Relaxed structures: R-3m KPrS2(0001) on P63/mmc WSe2(0001)

4 cells of KPrS2(0001) on 7 of WSe2(0001), with [11-20] along [5-4-10]; the film is strained by +3.7% and +3.7% in the plane and −3.4% along its normal. The learned potential PET-MAD placed the film on the substrate, for up to three pairs of terminations. DFT then relaxed up to 6 Å on each side of the interface, with the rest of the substrate held and the rest of the film rigid, and the same atoms of each slab alone.

The interface (12 K, 12 Pr, 24 S, 56 Se and 28 W atoms), relaxed in r2SCAN+rVV10:
132
Lattice="-1.6497 8.5719 0 -6.5986 -5.7146 0 0 0 60.48" pbc="T T F"
Se -6.592 -1.912 6.968
Se -3.293 -1.912 6.968
Se -4.942 0.946 6.968
Se -1.643 0.946 6.968
Se -6.592 3.803 6.968
Se -3.293 3.803 6.968
Se -1.643 6.66 6.968
W -6.595 -3.817 8.631
W -4.945 -0.959 8.631
W -1.646 -0.959 8.631
W -6.595 1.898 8.631
W -3.296 1.898 8.631
W -4.945 4.755 8.631
W -1.646 4.755 8.631
Se -6.595 -1.912 10.292
Se -3.296 -1.912 10.292
Se -4.945 0.945 10.292
Se -1.646 0.945 10.292
Se -6.595 3.803 10.292
Se -3.296 3.803 10.292
Se -1.646 6.66 10.292
Se -6.599 -3.81 13.608
Se -4.949 -0.952 13.608
Se -1.65 -0.952 13.608
Se -6.599 1.905 13.608
Se -3.299 1.905 13.608
Se -4.949 4.762 13.608
Se -1.65 4.762 13.608
W -6.599 -1.905 15.274
W -3.299 -1.905 15.274
W -4.949 0.952 15.274
W -1.65 0.952 15.274
W -6.599 3.81 15.274
W -3.299 3.81 15.274
W -1.65 6.667 15.274
Se -6.599 -3.81 16.94
Se -4.949 -0.952 16.94
Se -1.65 -0.952 16.94
Se -6.599 1.905 16.94
Se -3.299 1.905 16.94
Se -4.949 4.762 16.94
Se -1.65 4.762 16.94
Se -6.599 -1.905 20.15
Se -3.299 -1.905 20.15
Se -4.949 0.952 20.15
Se -1.65 0.952 20.15
Se -6.599 3.81 20.15
Se -3.299 3.81 20.15
Se -1.65 6.667 20.15
W -6.599 -3.81 21.816
W -4.949 -0.952 21.816
W -1.65 -0.952 21.816
W -6.599 1.905 21.816
W -3.299 1.905 21.816
W -4.949 4.762 21.816
W -1.65 4.762 21.816
Se -6.599 -1.905 23.482
Se -3.299 -1.905 23.482
Se -4.949 0.952 23.482
Se -1.65 0.952 23.482
Se -6.599 3.81 23.482
Se -3.299 3.81 23.482
Se -1.65 6.667 23.482
Se -3.294 1.891 26.748
Se -6.591 -3.821 26.75
Se -4.941 -0.965 26.758
Se -1.642 -0.961 26.753
Se -6.587 1.897 26.752
Se -1.645 4.744 26.752
Se -4.947 4.75 26.753
W -6.592 -1.926 28.422
W -3.29 -1.922 28.421
W -4.938 0.944 28.422
W -1.643 0.951 28.421
W -6.598 3.8 28.425
W -3.302 3.788 28.418
W -1.636 6.654 28.413
Se -6.595 -3.821 30.1
Se -4.941 -0.963 30.084
Se -1.627 -0.956 30.07
Se -6.59 1.895 30.089
Se -3.293 1.892 30.099
Se -4.944 4.744 30.091
Se -1.657 4.743 30.069
K -2.916 -1.753 33.005
K -6.95 -0.247 33.013
S -4.507 0.193 34.713
S -2.05 7.333 34.694
S -1.183 3.129 34.764
S -5.323 4.539 34.786
Pr -2.012 0.741 36.141
Pr -6.143 2.165 36.159
Pr -2.86 4.967 36.246
Pr -5.336 -2.176 36.26
S -6.163 -4.561 37.683
S -2.838 -1.643 37.695
S -6.969 -0.218 37.7
S -3.685 2.582 37.678
K -4.502 0.23 39.737
K -1.202 3.087 39.737
K -5.326 4.516 39.737
K -2.027 7.373 39.737
S -5.326 -2.151 41.79
S -2.026 0.706 41.79
S -6.151 2.134 41.79
S -2.851 4.992 41.79
Pr -6.15 -4.531 43.26
Pr -2.85 -1.674 43.26
Pr -6.975 -0.245 43.26
Pr -3.675 2.612 43.26
S -4.5 0.23 44.734
S -1.201 3.088 44.734
S -5.325 4.516 44.734
S -2.026 7.374 44.734
K -5.326 -2.151 46.786
K -2.027 0.706 46.786
K -6.151 2.135 46.786
K -2.852 4.992 46.786
S -6.139 -4.498 48.82
S -2.864 -1.707 48.811
S -6.988 -0.279 48.811
S -3.664 2.645 48.82
Pr -4.491 0.254 50.256
Pr -2.016 7.398 50.256
Pr -1.208 3.063 50.367
Pr -5.332 4.491 50.367
S -5.308 -2.102 51.848
S -2.038 0.676 51.763
S -6.162 2.104 51.763
S -2.834 5.042 51.848
K -2.835 -1.636 53.548
K -6.96 -0.207 53.548

The strained slab of R-3m KPrS2(0001) alone (12 K, 12 Pr and 24 S atoms), relaxed in r2SCAN+rVV10:
48
Lattice="-1.6497 8.5719 0 -6.5986 -5.7146 0 0 0 33.6" pbc="T T F"
K -2.865 -1.722 6.53
K -6.989 -0.294 6.53
S -4.514 0.183 8.214
S -2.04 7.326 8.214
S -1.185 3.129 8.309
S -5.309 4.557 8.309
Pr -2.012 0.739 9.683
Pr -6.136 2.168 9.683
Pr -5.331 -2.175 9.794
Pr -2.857 4.968 9.794
S -6.16 -4.566 11.206
S -2.835 -1.635 11.229
S -6.959 -0.207 11.229
S -3.685 2.578 11.206
K -4.5 0.232 13.275
K -1.201 3.089 13.275
K -5.325 4.518 13.275
K -2.026 7.375 13.275
S -5.324 -2.149 15.328
S -2.025 0.708 15.328
S -6.149 2.137 15.328
S -2.85 4.994 15.328
Pr -6.148 -4.529 16.798
Pr -2.849 -1.672 16.798
Pr -6.973 -0.243 16.798
Pr -3.674 2.614 16.798
S -4.499 0.233 18.272
S -1.2 3.09 18.272
S -5.324 4.519 18.272
S -2.025 7.376 18.272
K -5.325 -2.149 20.324
K -2.026 0.708 20.324
K -6.15 2.137 20.324
K -2.85 4.994 20.324
S -2.862 -1.705 22.349
S -6.987 -0.277 22.349
S -6.137 -4.496 22.358
S -3.663 2.647 22.358
Pr -4.489 0.257 23.795
Pr -2.015 7.4 23.795
Pr -1.206 3.065 23.905
Pr -5.33 4.493 23.905
S -2.037 0.678 25.301
S -6.161 2.106 25.301
S -5.307 -2.099 25.387
S -2.832 5.044 25.387
K -2.834 -1.633 27.087
K -6.958 -0.205 27.087
